Relaxed structures from a DFT study of Bi on Ir's site at the 1/2⟨110⟩ 60° dislocation in Ir (Fm-3m)

They can include metastable forms and reference structures, such as a clean host or a free molecule. Learned potentials proposed many of the starting structures, and made any amorphous part.

The defect in the dipole's cell (BiIr629), relaxed in PBEsol with the first 423 atoms held:
630
Lattice="41.2196 0 -0.6772 1.2199 26.5685 0.7014 0 0 8.1259" pbc="T T T"
Ir 32.51 5.323 -0.163
Ir 27.737 5.492 -0.171
Ir 22.82 5.698 -0.175
Ir 40.429 3.069 -0.131
Ir 37.247 5.254 -0.142
Ir 34.148 7.5 -0.118
Ir 38.822 7.468 -0.115
Ir 29.502 7.641 -0.119
Ir 24.94 7.872 -0.109
Ir 20.484 8.04 -0.073
Ir 35.735 9.694 -0.085
Ir 40.367 9.702 -0.11
Ir 31.114 9.81 -0.072
Ir 26.536 10.019 -0.053
Ir 16.011 7.983 0.024
Ir 21.998 10.23 -0.01
Ir 23.564 12.403 0.025
Ir 17.475 10.246 0.074
Ir 19.005 12.484 0.07
Ir 15.953 14.682 0.139
Ir 20.551 14.695 0.09
Ir 22.118 16.889 0.12
Ir 12.946 10.178 0.213
Ir 14.444 12.432 0.158
Ir 11.351 14.57 0.23
Ir 11.497 7.925 0.259
Ir 9.859 12.287 0.304
Ir 8.376 9.992 0.387
Ir 5.27 12.09 0.448
Ir 6.76 14.384 0.36
Ir 3.665 16.476 0.445
Ir 2.274 7.549 0.544
Ir 6.922 7.704 0.468
Ir 3.773 9.811 0.503
Ir 2.172 14.21 0.516
Ir 2.463 0.949 0.604
Ir 3.997 3.19 0.607
Ir 0.762 5.301 0.563
Ir 5.506 5.436 0.586
Ir 0.671 11.952 0.553
Ir 7.292 1.122 0.678
Ir 8.803 3.365 0.669
Ir 10.305 5.602 0.677
Ir 12.145 1.304 0.775
Ir 17.028 1.386 0.948
Ir 13.699 3.519 0.879
Ir 21.9 1.357 1.022
Ir 18.641 3.585 1.041
Ir 23.597 3.489 1.104
Ir 15.245 5.711 1.092
Ir 34.88 5.274 1.2
Ir 39.614 5.263 1.228
Ir 30.131 5.398 1.186
Ir 25.317 5.599 1.183
Ir 20.22 5.746 1.175
Ir 36.484 7.469 1.239
Ir 41.159 7.496 1.235
Ir 31.819 7.558 1.235
Ir 27.206 7.746 1.238
Ir 18.258 8.008 1.315
Ir 22.705 7.995 1.259
Ir 33.421 9.737 1.276
Ir 38.051 9.682 1.26
Ir 28.818 9.905 1.289
Ir 24.265 10.141 1.319
Ir 39.591 11.913 1.266
Ir 3.972 20.985 1.343
Ir 2.131 25.277 1.271
Ir 19.733 10.259 1.379
Ir 25.842 12.299 1.363
Ir 21.284 12.469 1.398
Ir 22.851 14.649 1.43
Ir 5.482 23.209 1.39
Ir 6.988 25.452 1.382
Ir 13.752 7.978 1.495
Ir 15.216 10.219 1.49
Ir 16.726 12.467 1.462
Ir 13.652 14.636 1.533
Ir 18.251 14.704 1.465
Ir 15.171 16.891 1.512
Ir 19.802 16.921 1.481
Ir 12.038 19.034 1.535
Ir 16.707 19.131 1.51
Ir 21.382 19.122 1.511
Ir 8.789 21.141 1.481
Ir 13.537 21.285 1.504
Ir 18.272 21.353 1.531
Ir 10.291 23.387 1.456
Ir 15.081 23.522 1.514
Ir 11.82 25.629 1.454
Ir 12.154 12.372 1.579
Ir 9.054 14.484 1.645
Ir 10.546 16.768 1.584
Ir 7.398 18.868 1.626
Ir 19.867 23.557 1.579
Ir 16.652 25.742 1.564
Ir 21.483 25.749 1.647
Ir 9.222 7.81 1.74
Ir 10.664 10.097 1.656
Ir 7.565 12.187 1.735
Ir 5.95 16.577 1.71
Ir 6.079 9.893 1.807
Ir 4.466 14.286 1.794
Ir 0.049 0.886 1.904
Ir 1.602 3.119 1.934
Ir 3.131 5.362 1.928
Ir 4.603 7.618 1.871
Ir 1.461 9.747 1.895
Ir 2.972 12.011 1.86
Ir 2.84 18.652 1.851
Ir 4.875 1.031 1.997
Ir 6.399 3.274 1.99
Ir 7.892 5.521 1.958
Ir 9.719 1.218 2.072
Ir 11.224 3.461 2.081
Ir 14.583 1.353 2.225
Ir 19.468 1.397 2.347
Ir 16.165 3.555 2.34
Ir 12.782 5.647 2.277
Ir 21.138 3.581 2.435
Ir 32.51 5.323 2.546
Ir 27.737 5.492 2.538
Ir 17.706 5.741 2.507
Ir 22.82 5.698 2.534
Ir 40.429 3.069 2.577
Ir 37.247 5.254 2.567
Ir 34.148 7.5 2.59
Ir 38.822 7.468 2.594
Ir 29.502 7.641 2.589
Ir 24.94 7.872 2.6
Ir 20.484 8.04 2.636
Ir 35.735 9.694 2.624
Ir 40.367 9.702 2.598
Ir 31.114 9.81 2.636
Ir 16.011 7.983 2.732
Ir 26.536 10.019 2.656
Ir 21.998 10.23 2.698
Ir 23.564 12.403 2.733
Ir 3.046 23.114 2.665
Ir 4.559 25.355 2.693
Ir 17.475 10.246 2.783
Ir 19.005 12.484 2.778
Ir 15.953 14.682 2.848
Ir 20.551 14.695 2.799
Ir 17.486 16.921 2.847
Ir 22.118 16.889 2.828
Ir 6.395 21.055 2.807
Ir 11.166 21.22 2.848
Ir 7.888 23.301 2.78
Ir 12.688 23.464 2.837
Ir 9.407 25.544 2.772
Ir 12.946 10.178 2.922
Ir 14.444 12.432 2.867
Ir 11.351 14.57 2.938
Ir 12.857 16.839 2.896
Ir 9.711 18.96 2.923
Ir 14.371 19.093 2.871
Ir 19.045 19.142 2.863
Ir 15.905 21.333 2.87
Ir 20.639 21.343 2.898
Ir 17.475 23.554 2.904
Ir 14.233 25.7 2.857
Ir 11.497 7.925 2.968
Ir 9.859 12.287 3.013
Ir 8.244 16.68 2.993
Ir 22.258 23.529 2.953
Ir 19.07 25.762 2.969
Ir 8.376 9.992 3.096
Ir 6.76 14.384 3.069
Ir 5.106 18.754 3.079
Ir 6.922 7.704 3.177
Ir 3.773 9.811 3.212
Ir 5.27 12.09 3.156
Ir 2.172 14.21 3.225
Ir 3.665 16.476 3.154
Ir 2.463 0.949 3.312
Ir 3.997 3.19 3.316
Ir 0.762 5.301 3.272
Ir 5.506 5.436 3.295
Ir 2.274 7.549 3.253
Ir 0.671 11.952 3.262
Ir 7.292 1.122 3.386
Ir 8.803 3.365 3.377
Ir 10.305 5.602 3.386
Ir 12.145 1.304 3.484
Ir 13.699 3.519 3.587
Ir 17.028 1.386 3.657
Ir 21.9 1.357 3.731
Ir 18.641 3.585 3.749
Ir 23.597 3.489 3.813
Ir 15.245 5.711 3.801
Ir 34.88 5.274 3.908
Ir 39.614 5.263 3.937
Ir 30.131 5.398 3.894
Ir 25.317 5.599 3.892
Ir 20.22 5.746 3.883
Ir 36.484 7.469 3.947
Ir 41.159 7.496 3.944
Ir 31.819 7.558 3.943
Ir 27.206 7.746 3.947
Ir 18.258 8.008 4.023
Ir 22.705 7.995 3.968
Ir 33.421 9.737 3.985
Ir 38.051 9.682 3.968
Ir 28.818 9.905 3.998
Ir 24.265 10.141 4.028
Ir 39.591 11.913 3.974
Ir 2.131 25.277 3.98
Ir 19.733 10.259 4.088
Ir 25.842 12.299 4.071
Ir 21.284 12.469 4.106
Ir 22.851 14.649 4.139
Ir 3.972 20.985 4.051
Ir 5.482 23.209 4.098
Ir 6.988 25.452 4.091
Ir 13.752 7.978 4.203
Ir 15.216 10.219 4.199
Ir 16.726 12.467 4.17
Ir 13.652 14.636 4.241
Ir 18.251 14.704 4.174
Ir 15.171 16.891 4.221
Ir 19.802 16.921 4.19
Ir 12.038 19.034 4.244
Ir 16.707 19.132 4.218
Ir 21.382 19.122 4.219
Ir 8.789 21.141 4.19
Ir 13.537 21.285 4.213
Ir 18.272 21.353 4.239
Ir 10.291 23.387 4.164
Ir 15.081 23.522 4.222
Ir 11.82 25.629 4.163
Ir 12.154 12.372 4.288
Ir 10.546 16.768 4.292
Ir 7.398 18.868 4.335
Ir 19.867 23.557 4.287
Ir 16.652 25.742 4.273
Ir 9.222 7.81 4.449
Ir 10.664 10.097 4.365
Ir 7.565 12.187 4.444
Ir 9.054 14.484 4.353
Ir 5.95 16.577 4.419
Ir 21.483 25.749 4.355
Ir 6.079 9.893 4.516
Ir 4.466 14.286 4.503
Ir 0.049 0.886 4.613
Ir 1.602 3.119 4.642
Ir 3.131 5.362 4.637
Ir 4.603 7.618 4.579
Ir 1.461 9.747 4.604
Ir 2.972 12.011 4.569
Ir 2.84 18.652 4.56
Ir 4.875 1.031 4.705
Ir 6.399 3.274 4.699
Ir 7.892 5.521 4.667
Ir 9.719 1.218 4.78
Ir 11.224 3.461 4.79
Ir 14.583 1.353 4.933
Ir 16.165 3.555 5.048
Ir 12.782 5.647 4.985
Ir 19.468 1.397 5.056
Ir 21.138 3.581 5.144
Ir 27.737 5.492 5.246
Ir 17.706 5.741 5.216
Ir 22.82 5.698 5.243
Ir 40.429 3.069 5.286
Ir 32.51 5.323 5.254
Ir 37.247 5.254 5.275
Ir 34.148 7.5 5.299
Ir 38.822 7.468 5.302
Ir 29.502 7.641 5.298
Ir 24.94 7.872 5.308
Ir 20.484 8.04 5.344
Ir 35.735 9.694 5.333
Ir 40.367 9.702 5.307
Ir 31.114 9.81 5.345
Ir 16.011 7.983 5.441
Ir 26.536 10.019 5.365
Ir 21.998 10.23 5.407
Ir 23.564 12.403 5.442
Ir 3.046 23.114 5.374
Ir 4.559 25.355 5.402
Ir 17.475 10.246 5.492
Ir 19.005 12.484 5.487
Ir 20.551 14.695 5.508
Ir 22.118 16.889 5.537
Ir 6.395 21.055 5.516
Ir 7.888 23.301 5.489
Ir 12.688 23.464 5.546
Ir 9.407 25.544 5.481
Ir 12.946 10.178 5.63
Ir 14.444 12.432 5.576
Ir 11.351 14.57 5.647
Ir 15.953 14.682 5.556
Ir 12.857 16.839 5.605
Ir 17.486 16.921 5.556
Ir 9.711 18.96 5.631
Ir 14.371 19.093 5.58
Ir 19.045 19.142 5.572
Ir 11.166 21.22 5.557
Ir 15.905 21.333 5.579
Ir 20.639 21.343 5.607
Ir 17.475 23.554 5.613
Ir 14.233 25.7 5.565
Ir 11.497 7.925 5.676
Ir 9.859 12.287 5.722
Ir 8.244 16.68 5.702
Ir 22.258 23.529 5.662
Ir 19.07 25.762 5.678
Ir 8.376 9.992 5.804
Ir 6.76 14.384 5.778
Ir 5.106 18.754 5.788
Ir 6.922 7.704 5.885
Ir 3.773 9.811 5.921
Ir 5.27 12.09 5.865
Ir 2.172 14.21 5.933
Ir 3.665 16.476 5.862
Ir 2.463 0.949 6.021
Ir 3.997 3.19 6.024
Ir 0.762 5.301 5.981
Ir 5.506 5.436 6.003
Ir 2.274 7.549 5.961
Ir 0.671 11.952 5.971
Ir 7.292 1.122 6.095
Ir 8.803 3.365 6.086
Ir 10.305 5.602 6.094
Ir 12.145 1.304 6.192
Ir 13.699 3.519 6.296
Ir 17.028 1.386 6.366
Ir 21.9 1.357 6.439
Ir 23.597 3.489 6.521
Ir 18.641 3.585 6.458
Ir 15.245 5.711 6.509
Ir 34.88 5.274 6.617
Ir 39.614 5.263 6.645
Ir 30.131 5.398 6.603
Ir 25.317 5.599 6.6
Ir 20.22 5.746 6.592
Ir 36.484 7.469 6.656
Ir 41.159 7.496 6.652
Ir 31.819 7.558 6.652
Ir 27.206 7.746 6.655
Ir 18.258 8.008 6.732
Ir 22.705 7.995 6.677
Ir 33.421 9.737 6.694
Ir 38.051 9.682 6.677
Ir 28.818 9.905 6.707
Ir 24.265 10.141 6.737
Ir 39.591 11.913 6.683
Ir 2.131 25.277 6.689
Ir 19.733 10.259 6.796
Ir 25.842 12.299 6.78
Ir 21.284 12.469 6.815
Ir 22.851 14.649 6.848
Ir 3.972 20.985 6.76
Ir 5.482 23.209 6.807
Ir 6.988 25.452 6.799
Ir 13.752 7.978 6.912
Ir 15.216 10.219 6.908
Ir 16.726 12.467 6.879
Ir 18.251 14.704 6.882
Ir 15.171 16.891 6.929
Ir 19.802 16.921 6.899
Ir 16.707 19.132 6.927
Ir 21.382 19.122 6.928
Ir 8.789 21.141 6.899
Ir 13.537 21.285 6.922
Ir 18.272 21.353 6.948
Ir 10.291 23.387 6.873
Ir 15.081 23.522 6.931
Ir 11.82 25.629 6.871
Ir 12.154 12.372 6.997
Ir 13.652 14.636 6.95
Ir 10.546 16.768 7.001
Ir 7.398 18.868 7.043
Ir 12.038 19.034 6.952
Ir 19.867 23.557 6.996
Ir 16.652 25.742 6.982
Ir 10.664 10.097 7.074
Ir 9.054 14.484 7.062
Ir 5.95 16.577 7.128
Ir 21.483 25.749 7.064
Ir 9.222 7.81 7.158
Ir 6.079 9.893 7.224
Ir 7.565 12.187 7.153
Ir 4.466 14.286 7.211
Ir 0.049 0.886 7.322
Ir 3.131 5.362 7.346
Ir 4.603 7.618 7.288
Ir 1.461 9.747 7.313
Ir 2.972 12.011 7.277
Ir 2.84 18.652 7.269
Ir 4.875 1.031 7.414
Ir 1.602 3.119 7.351
Ir 6.399 3.274 7.407
Ir 7.892 5.521 7.376
Ir 9.719 1.218 7.489
Ir 11.224 3.461 7.498
Ir 14.583 1.353 7.642
Ir 12.782 5.647 7.694
Ir 19.468 1.397 7.765
Ir 16.165 3.555 7.757
Ir 21.138 3.581 7.852
Ir 17.706 5.741 7.925
Ir 3.046 23.114 8.083
Ir 4.559 25.355 8.11
Ir 6.395 21.055 8.225
Ir 7.888 23.301 8.198
Ir 9.407 25.544 8.19
Ir 12.857 16.839 8.313
Ir 17.486 16.921 8.265
Ir 9.711 18.96 8.34
Ir 14.371 19.093 8.289
Ir 19.045 19.142 8.28
Ir 11.166 21.22 8.266
Ir 15.905 21.333 8.287
Ir 20.639 21.343 8.316
Ir 12.688 23.464 8.254
Ir 17.475 23.554 8.321
Ir 14.233 25.7 8.274
Ir 8.244 16.68 8.411
Ir 22.258 23.529 8.371
Ir 19.07 25.762 8.387
Ir 5.106 18.754 8.497
Ir 29.191 1.041 -0.285
Ir 24.335 1.263 -0.311
Ir 34.025 0.866 -0.246
Ir 38.864 0.869 -0.176
Ir 35.644 3.059 -0.186
Ir 30.86 3.162 -0.217
Ir 26.029 3.376 -0.237
Ir 37.292 11.903 -0.065
Ir 38.821 14.135 -0.058
Ir 40.333 16.375 -0.082
Ir 41.801 18.617 -0.063
Ir 32.691 11.978 -0.033
Ir 28.115 12.175 -0.008
Ir 34.263 14.141 -0.002
Ir 29.698 14.334 0.035
Ir 35.81 16.352 0.019
Ir 25.14 14.566 0.063
Ir 31.264 16.475 0.073
Ir 26.716 16.735 0.106
Ir 32.827 18.583 0.142
Ir 37.289 18.609 0.091
Ir 28.322 18.894 0.158
Ir 23.708 19.073 0.159
Ir 35.543 20.841 0.243
Ir 30.064 21.036 0.221
Ir 25.357 21.24 0.208
Ir 40.289 20.883 0.295
Ir 31.854 23.205 0.336
Ir 27.041 23.381 0.274
Ir 28.726 25.501 0.345
Ir 23.891 25.697 0.315
Ir 36.932 23.055 0.389
Ir 33.621 25.252 0.383
Ir 41.809 23.077 0.493
Ir 38.511 25.243 0.455
Ir 36.435 0.849 1.136
Ir 31.621 0.926 1.087
Ir 26.764 1.154 1.057
Ir 28.45 3.264 1.128
Ir 38.033 3.05 1.194
Ir 33.253 3.093 1.152
Ir 34.993 11.918 1.308
Ir 30.397 12.066 1.333
Ir 36.541 14.127 1.33
Ir 41.102 14.159 1.251
Ir 38.071 16.358 1.327
Ir 31.978 14.222 1.371
Ir 27.423 14.458 1.404
Ir 33.547 16.38 1.406
Ir 29 16.623 1.448
Ir 39.543 18.607 1.385
Ir 24.421 16.825 1.468
Ir 35.056 18.585 1.472
Ir 30.603 18.792 1.497
Ir 26.021 18.995 1.512
Ir 32.473 20.912 1.616
Ir 37.897 20.872 1.612
Ir 27.716 21.151 1.579
Ir 22.997 21.307 1.558
Ir 29.452 23.278 1.641
Ir 24.642 23.471 1.616
Ir 34.341 22.973 1.679
Ir 31.154 25.395 1.725
Ir 26.306 25.607 1.686
Ir 39.374 23.067 1.774
Ir 36.043 25.205 1.773
Ir 1.383 16.408 1.883
Ir 40.931 25.252 1.867
Ir 29.2 1.029 2.424
Ir 24.334 1.263 2.397
Ir 34.022 0.861 2.461
Ir 38.859 0.864 2.531
Ir 35.642 3.057 2.523
Ir 30.856 3.165 2.492
Ir 26.029 3.374 2.471
Ir 1.512 20.932 2.456
Ir 37.292 11.902 2.643
Ir 38.822 14.133 2.65
Ir 40.334 16.375 2.627
Ir 41.802 18.618 2.644
Ir 32.692 11.976 2.674
Ir 28.115 12.177 2.701
Ir 34.259 14.159 2.707
Ir 29.7 14.345 2.742
Ir 35.816 16.353 2.724
Ir 25.14 14.568 2.771
Ir 31.272 16.496 2.783
Ir 26.718 16.735 2.815
Ir 32.847 18.626 2.838
Ir 37.295 18.606 2.795
Ir 28.321 18.891 2.865
Ir 23.705 19.073 2.868
Ir 35.369 20.861 2.933
Ir 30.093 21.046 2.927
Ir 25.372 21.242 2.918
Ir 40.3 20.888 3.004
Ir 31.905 23.145 3.012
Ir 27.047 23.387 2.983
Ir 23.891 25.697 3.024
Ir 36.908 23.026 3.088
Ir 33.611 25.244 3.099
Ir 28.725 25.503 3.055
Ir 41.824 23.078 3.202
Ir 38.491 25.23 3.16
Ir 36.434 0.848 3.841
Ir 31.622 0.924 3.796
Ir 26.764 1.154 3.767
Ir 28.449 3.266 3.833
Ir 38.033 3.05 3.901
Ir 33.253 3.093 3.86
Ir 34.992 11.92 4.014
Ir 30.398 12.066 4.041
Ir 36.541 14.128 4.038
Ir 41.102 14.159 3.96
Ir 38.072 16.358 4.036
Ir 31.977 14.223 4.08
Ir 27.422 14.458 4.111
Ir 33.551 16.368 4.104
Ir 39.545 18.609 4.094
Ir 28.999 16.621 4.155
Ir 24.421 16.824 4.176
Ir 35.061 18.579 4.176
Ir 30.601 18.79 4.221
Ir 26.019 18.994 4.223
Ir 32.509 20.876 4.238
Ir 37.91 20.865 4.302
Ir 27.717 21.148 4.27
Ir 22.997 21.306 4.262
Ir 29.456 23.273 4.346
Ir 24.642 23.471 4.325
Ir 34.361 22.968 4.393
Ir 31.155 25.392 4.424
Ir 26.307 25.607 4.395
Ir 39.38 23.068 4.477
Ir 36.04 25.204 4.475
Ir 1.383 16.408 4.592
Ir 40.935 25.254 4.572
Ir 29.189 1.045 5.135
Ir 24.335 1.263 5.106
Ir 34.024 0.865 5.168
Ir 38.865 0.869 5.239
Ir 35.644 3.058 5.231
Ir 30.86 3.162 5.199
Ir 26.028 3.376 5.18
Ir 1.514 20.932 5.165
Ir 40.333 16.376 5.337
Ir 37.291 11.903 5.352
Ir 32.691 11.977 5.383
Ir 28.114 12.173 5.409
Ir 34.262 14.144 5.417
Ir 38.821 14.134 5.358
Ir 29.697 14.333 5.449
Ir 35.812 16.351 5.434
Ir 41.802 18.618 5.354
Ir 25.14 14.565 5.48
Ir 31.263 16.47 5.491
Ir 26.714 16.733 5.522
Ir 32.832 18.544 5.501
Ir 37.292 18.606 5.499
Ir 28.32 18.893 5.572
Ir 23.708 19.073 5.576
Ir 35.533 20.838 5.615
Ir 30.067 21.026 5.636
Ir 25.355 21.24 5.628
Ir 40.293 20.882 5.71
Ir 31.847 23.183 5.708
Ir 27.04 23.38 5.691
Ir 23.891 25.697 5.732
Ir 36.953 23.054 5.791
Ir 33.615 25.246 5.806
Ir 28.727 25.5 5.763
Ir 41.807 23.078 5.907
Ir 38.516 25.244 5.865
Ir 31.614 0.927 6.504
Ir 26.764 1.153 6.474
Ir 28.451 3.263 6.543
Ir 36.449 0.86 6.551
Ir 33.254 3.092 6.569
Ir 38.038 3.055 6.61
Ir 34.992 11.921 6.725
Ir 36.542 14.126 6.748
Ir 41.102 14.159 6.668
Ir 38.071 16.357 6.745
Ir 30.397 12.065 6.75
Ir 31.977 14.226 6.79
Ir 27.423 14.459 6.821
Ir 33.546 16.383 6.824
Ir 39.544 18.609 6.805
Ir 28.99 16.603 6.863
Ir 24.422 16.825 6.885
Ir 35.063 18.574 6.882
Ir 30.58 18.745 6.915
Ir 26.026 18.998 6.931
Ir 37.893 20.87 7.018
Bi 32.894 20.961 6.98
Ir 27.735 21.15 6.986
Ir 22.994 21.307 6.973
Ir 24.647 23.47 7.033
Ir 34.563 23.096 7.12
Ir 29.466 23.268 7.056
Ir 31.158 25.386 7.131
Ir 26.306 25.608 7.103
Ir 39.378 23.067 7.189
Ir 36.108 25.254 7.191
Ir 1.384 16.408 7.3
Ir 40.933 25.254 7.283
Ir 1.502 20.932 7.872
